Relaxed structures from a DFT study of C2H6 adsorbed on bare Ru(0001)

They can include metastable forms and reference structures, such as a clean host or a free molecule. Learned potentials proposed many of the starting structures, and made any amorphous part.

A slab (C2H6Ru64), relaxed in r2SCAN+rVV10 with the first 32 atoms held:
72
Lattice="10.788 0 0 -5.394 9.3427 0 0 0 27" pbc="T T F"
Ru 0 1.557 5
Ru 2.697 1.557 5
Ru 5.394 1.557 5
Ru 8.091 1.557 5
Ru -1.349 3.893 5
Ru 1.349 3.893 5
Ru 4.045 3.893 5
Ru 6.743 3.893 5
Ru -2.697 6.229 5
Ru 0 6.229 5
Ru 2.697 6.229 5
Ru 5.394 6.229 5
Ru -4.045 8.564 5
Ru -1.349 8.564 5
Ru 1.349 8.564 5
Ru 4.045 8.564 5
Ru 1.349 0.779 7.126
Ru 4.045 0.779 7.126
Ru 6.743 0.779 7.126
Ru 9.44 0.779 7.126
Ru 0 3.114 7.126
Ru 2.697 3.114 7.126
Ru 5.394 3.114 7.126
Ru 8.091 3.114 7.126
Ru -1.349 5.45 7.126
Ru 1.349 5.45 7.126
Ru 4.045 5.45 7.126
Ru 6.743 5.45 7.126
Ru -2.697 7.786 7.126
Ru 0 7.786 7.126
Ru 2.697 7.786 7.126
Ru 5.394 7.786 7.126
Ru 0.009 1.551 9.246
Ru 2.708 1.553 9.245
Ru 8.1 1.552 9.245
Ru -1.342 3.886 9.247
Ru 1.36 3.887 9.247
Ru 4.053 3.887 9.249
Ru 6.752 3.888 9.249
Ru -2.69 6.222 9.249
Ru 0.011 6.222 9.245
Ru 5.404 6.223 9.245
Ru -4.038 8.558 9.247
Ru -1.339 8.56 9.247
Ru 1.358 8.56 9.249
Ru 4.055 8.558 9.245
Ru 5.404 1.552 9.251
Ru 2.707 6.223 9.253
Ru 1.355 0.778 11.296
Ru 4.045 0.766 11.294
Ru 6.754 0.767 11.295
Ru 9.441 0.775 11.298
Ru 0.006 3.112 11.297
Ru 2.682 3.102 11.291
Ru 5.402 3.106 11.315
Ru 8.105 3.112 11.295
Ru -1.345 5.445 11.297
Ru 1.346 5.445 11.295
Ru 4.045 5.455 11.31
Ru 6.765 5.461 11.29
Ru -2.695 7.783 11.296
Ru 0.006 7.784 11.296
Ru 2.699 7.792 11.295
Ru 5.403 7.788 11.296
H 5.632 3.304 13.494
H 3.914 5.247 13.589
H 4.093 2.836 14.266
C 4.957 3.495 14.359
C 4.566 4.956 14.438
H 5.434 5.618 14.427
H 5.54 3.181 15.228
H 3.979 5.167 15.334

A slab (C2H6Ru64), relaxed in r2SCAN+rVV10 with the first 32 atoms held:
72
Lattice="10.788 0 0 -5.394 9.3427 0 0 0 27" pbc="T T F"
Ru 0 1.557 5
Ru 2.697 1.557 5
Ru 5.394 1.557 5
Ru 8.091 1.557 5
Ru -1.349 3.893 5
Ru 1.349 3.893 5
Ru 4.045 3.893 5
Ru 6.743 3.893 5
Ru -2.697 6.229 5
Ru 0 6.229 5
Ru 2.697 6.229 5
Ru 5.394 6.229 5
Ru -4.045 8.564 5
Ru -1.349 8.564 5
Ru 1.349 8.564 5
Ru 4.045 8.564 5
Ru 1.349 0.779 7.126
Ru 4.045 0.779 7.126
Ru 6.743 0.779 7.126
Ru 9.44 0.779 7.126
Ru 0 3.114 7.126
Ru 2.697 3.114 7.126
Ru 5.394 3.114 7.126
Ru 8.091 3.114 7.126
Ru -1.349 5.45 7.126
Ru 1.349 5.45 7.126
Ru 4.045 5.45 7.126
Ru 6.743 5.45 7.126
Ru -2.697 7.786 7.126
Ru 0 7.786 7.126
Ru 2.697 7.786 7.126
Ru 5.394 7.786 7.126
Ru 2.706 1.554 9.25
Ru 8.1 1.551 9.249
Ru -1.337 3.887 9.246
Ru 1.359 3.886 9.246
Ru 4.054 3.886 9.246
Ru 6.751 3.886 9.246
Ru -2.688 6.226 9.248
Ru 0.009 6.226 9.247
Ru 2.706 6.225 9.246
Ru 5.403 6.225 9.247
Ru -4.035 8.559 9.248
Ru -1.339 8.558 9.247
Ru 1.357 8.559 9.245
Ru 4.056 8.559 9.245
Ru 0.01 1.552 9.252
Ru 5.403 1.552 9.252
Ru 1.344 0.777 11.311
Ru 4.057 0.777 11.314
Ru 6.758 0.774 11.295
Ru 9.434 0.774 11.296
Ru 0.001 3.119 11.294
Ru 2.703 3.134 11.291
Ru 5.403 3.121 11.295
Ru 8.096 3.11 11.296
Ru 1.353 5.446 11.296
Ru 4.05 5.446 11.297
Ru 6.745 5.449 11.296
Ru -1.343 5.45 11.296
Ru -2.693 7.761 11.29
Ru 0.009 7.775 11.294
Ru 2.702 7.787 11.298
Ru 5.396 7.777 11.296
H 3.99 1.048 13.513
H 1.449 0.523 13.568
H -1.775 8.83 14.29
C 3.474 0.566 14.373
C 2.011 0.952 14.423
H 1.867 2.034 14.403
H 4.02 0.922 15.25
H 1.519 0.552 15.312

A slab (C2H6Ru64), relaxed in r2SCAN+rVV10 with the first 32 atoms held:
72
Lattice="10.788 0 0 -5.394 9.3427 0 0 0 27" pbc="T T F"
Ru 0 1.557 5
Ru 2.697 1.557 5
Ru 5.394 1.557 5
Ru 8.091 1.557 5
Ru -1.349 3.893 5
Ru 1.349 3.893 5
Ru 4.045 3.893 5
Ru 6.743 3.893 5
Ru -2.697 6.229 5
Ru 0 6.229 5
Ru 2.697 6.229 5
Ru 5.394 6.229 5
Ru -4.045 8.564 5
Ru -1.349 8.564 5
Ru 1.349 8.564 5
Ru 4.045 8.564 5
Ru 1.349 0.779 7.126
Ru 4.045 0.779 7.126
Ru 6.743 0.779 7.126
Ru 9.44 0.779 7.126
Ru 0 3.114 7.126
Ru 2.697 3.114 7.126
Ru 5.394 3.114 7.126
Ru 8.091 3.114 7.126
Ru -1.349 5.45 7.126
Ru 1.349 5.45 7.126
Ru 4.045 5.45 7.126
Ru 6.743 5.45 7.126
Ru -2.697 7.786 7.126
Ru 0 7.786 7.126
Ru 2.697 7.786 7.126
Ru 5.394 7.786 7.126
Ru 0.009 1.552 9.246
Ru 2.708 1.551 9.25
Ru 5.401 1.552 9.245
Ru 8.102 1.551 9.248
Ru -1.337 3.886 9.249
Ru 1.357 3.888 9.249
Ru 6.75 3.886 9.246
Ru -2.688 6.225 9.245
Ru 0.011 6.222 9.248
Ru 2.706 6.223 9.244
Ru 5.402 6.223 9.25
Ru -1.34 8.561 9.247
Ru 1.359 8.559 9.247
Ru 4.055 8.559 9.244
Ru 4.055 3.888 9.252
Ru -4.036 8.559 9.253
Ru 1.35 0.767 11.311
Ru 4.067 0.765 11.291
Ru 6.745 0.777 11.297
Ru 9.437 0.776 11.295
Ru -0.014 3.121 11.29
Ru 2.705 3.117 11.315
Ru 5.408 3.112 11.294
Ru 8.097 3.11 11.296
Ru -1.342 5.447 11.296
Ru 6.746 5.447 11.297
Ru 1.348 5.454 11.295
Ru 4.055 5.459 11.296
Ru -2.687 7.777 11.295
Ru 0.004 7.784 11.297
Ru 2.704 7.781 11.299
Ru 5.391 7.775 11.296
H 2.397 3.214 13.514
H 1.583 0.749 13.576
H 3.555 2.117 14.308
C 1.483 1.456 14.425
H 0.474 1.87 14.392
C 2.548 2.53 14.379
H 1.575 0.837 15.321
H 2.504 3.185 15.253

A slab (C2H6Ru64), relaxed in rev-vdW-DF2 with the first 32 atoms held:
72
Lattice="10.8452 0 0 -5.4226 9.3922 0 0 0 27.1431" pbc="T T F"
Ru 0 1.565 5.026
Ru 2.711 1.565 5.026
Ru 5.423 1.565 5.026
Ru 8.134 1.565 5.026
Ru -1.356 3.914 5.026
Ru 1.356 3.914 5.026
Ru 4.066 3.914 5.026
Ru 6.779 3.914 5.026
Ru -2.711 6.262 5.026
Ru 0 6.262 5.026
Ru 2.711 6.262 5.026
Ru 5.423 6.262 5.026
Ru -4.066 8.609 5.026
Ru -1.356 8.609 5.026
Ru 1.356 8.609 5.026
Ru 4.066 8.609 5.026
Ru 1.356 0.783 7.164
Ru 4.066 0.783 7.164
Ru 6.779 0.783 7.164
Ru 9.49 0.783 7.164
Ru 0 3.131 7.164
Ru 2.711 3.131 7.164
Ru 5.423 3.131 7.164
Ru 8.134 3.131 7.164
Ru -1.356 5.479 7.164
Ru 1.356 5.479 7.164
Ru 4.066 5.479 7.164
Ru 6.779 5.479 7.164
Ru -2.711 7.827 7.164
Ru 0 7.827 7.164
Ru 2.711 7.827 7.164
Ru 5.423 7.827 7.164
Ru 0.007 1.562 9.299
Ru 2.718 1.562 9.298
Ru 5.429 1.561 9.297
Ru 8.141 1.561 9.296
Ru -1.347 3.909 9.294
Ru 1.364 3.908 9.294
Ru 4.074 3.908 9.293
Ru 6.785 3.909 9.294
Ru -2.704 6.259 9.295
Ru 0.007 6.26 9.294
Ru 2.718 6.258 9.294
Ru 5.43 6.259 9.294
Ru -4.059 8.605 9.294
Ru -1.349 8.606 9.296
Ru 1.362 8.606 9.293
Ru 4.075 8.606 9.293
Ru 1.351 0.782 11.37
Ru 4.077 0.781 11.369
Ru 6.787 0.78 11.357
Ru 9.485 0.78 11.357
Ru 0.001 3.135 11.356
Ru 2.715 3.146 11.354
Ru 5.428 3.135 11.356
Ru 8.137 3.128 11.357
Ru -1.352 5.479 11.357
Ru 1.359 5.476 11.358
Ru 4.069 5.476 11.357
Ru 6.78 5.479 11.357
Ru -2.709 7.81 11.353
Ru 0.005 7.822 11.357
Ru 2.714 7.828 11.359
Ru 5.423 7.82 11.357
H 3.973 0.599 13.734
H 1.436 0.96 13.713
C 1.971 0.565 14.61
C 3.425 1.003 14.619
H 3.53 2.097 14.594
H -3.557 8.863 14.595
H 3.963 0.621 15.499
H 1.418 0.957 15.477

A slab (C2H6Ru64), relaxed in vdW-DF2 with the first 32 atoms held:
72
Lattice="11.1785 0 0 -5.5893 9.6809 0 0 0 27.9774" pbc="T T F"
Ru 0 1.613 5.181
Ru 2.795 1.613 5.181
Ru 5.589 1.613 5.181
Ru 8.384 1.613 5.181
Ru -1.398 4.034 5.181
Ru 1.398 4.034 5.181
Ru 4.191 4.034 5.181
Ru 6.987 4.034 5.181
Ru -2.795 6.455 5.181
Ru 0 6.455 5.181
Ru 2.795 6.455 5.181
Ru 5.589 6.455 5.181
Ru -4.191 8.874 5.181
Ru -1.398 8.874 5.181
Ru 1.398 8.874 5.181
Ru 4.191 8.874 5.181
Ru 1.398 0.807 7.384
Ru 4.191 0.807 7.384
Ru 6.987 0.807 7.384
Ru 9.782 0.807 7.384
Ru 0 3.227 7.384
Ru 2.795 3.227 7.384
Ru 5.589 3.227 7.384
Ru 8.384 3.227 7.384
Ru -1.398 5.647 7.384
Ru 1.398 5.647 7.384
Ru 4.191 5.647 7.384
Ru 6.987 5.647 7.384
Ru -2.795 8.068 7.384
Ru 0 8.068 7.384
Ru 2.795 8.068 7.384
Ru 5.589 8.068 7.384
Ru 0.007 1.61 9.582
Ru 2.801 1.61 9.582
Ru 5.595 1.61 9.581
Ru 8.39 1.61 9.581
Ru -1.391 4.03 9.58
Ru 1.404 4.03 9.58
Ru 4.198 4.03 9.579
Ru 6.993 4.03 9.58
Ru -2.788 6.451 9.581
Ru 0.006 6.451 9.58
Ru 2.801 6.451 9.58
Ru 5.595 6.451 9.58
Ru -4.186 8.871 9.58
Ru -1.391 8.871 9.581
Ru 1.403 8.871 9.58
Ru 4.198 8.871 9.58
Ru 1.395 0.806 11.708
Ru 4.199 0.805 11.708
Ru 6.991 0.805 11.704
Ru 9.781 0.805 11.704
Ru 0.002 3.228 11.704
Ru 2.797 3.233 11.703
Ru 5.593 3.228 11.704
Ru 8.386 3.225 11.705
Ru -1.395 5.647 11.705
Ru 1.4 5.645 11.705
Ru 4.194 5.645 11.705
Ru 6.989 5.647 11.705
Ru -2.792 8.06 11.703
Ru 0.003 8.065 11.705
Ru 2.797 8.067 11.705
Ru 5.591 8.064 11.704
H 4.076 0.728 14.566
H 1.531 0.89 14.573
H 3.546 2.164 15.446
H -3.524 9.122 15.428
C 2.085 0.534 15.451
C 3.526 1.071 15.451
H 4.078 0.727 16.329
H 1.536 0.865 16.336
